Relaxed surfaces of SBi2Te2 (R-3m)

Miller indices refer to the conventional cell with roughly a = 4.2 Å, c = 30.4 Å. A slab's termination, or an adsorbate's site, needn't be the most stable one. Unless it was free, the lattice is the bulk crystal's, which may come from another functional.

A (0001) slab (2 Bi, 1 S and 2 Te atoms), relaxed in r2SCAN+rVV10:
5
Lattice="4.2556 0 0 -2.1278 3.6854 0 0 0 21.4752" pbc="T T F"
Te 0 0 7.231
Bi 2.128 1.228 9.002
S 0 2.457 10.738
Bi 0 0 12.473
Te 2.128 1.228 14.244

A (0001) slab with CO added as an adsorbate (6 Bi, 1 C, 1 O, 3 S and 6 Te atoms), relaxed in r2SCAN+rVV10 with the first 9 atoms held:
17
Lattice="0 7.3709 0 -6.3834 3.6854 0 0 0 21.4752" pbc="T T F"
Te 0 0 5.981
Te -2.128 3.685 5.981
Te -4.256 7.371 5.981
Bi -2.128 1.228 7.752
Bi -4.256 4.914 7.752
Bi 0 4.914 7.752
S -4.256 2.457 9.488
S 0 2.457 9.488
S -2.128 6.142 9.488
Bi -2.127 3.679 11.229
Bi -4.251 7.372 11.224
Bi -0.004 7.371 11.224
Te -2.128 1.229 13.002
Te -4.261 4.913 12.992
Te -6.378 8.598 12.993
C -2.133 5.562 16.033
O -2.122 4.541 16.511
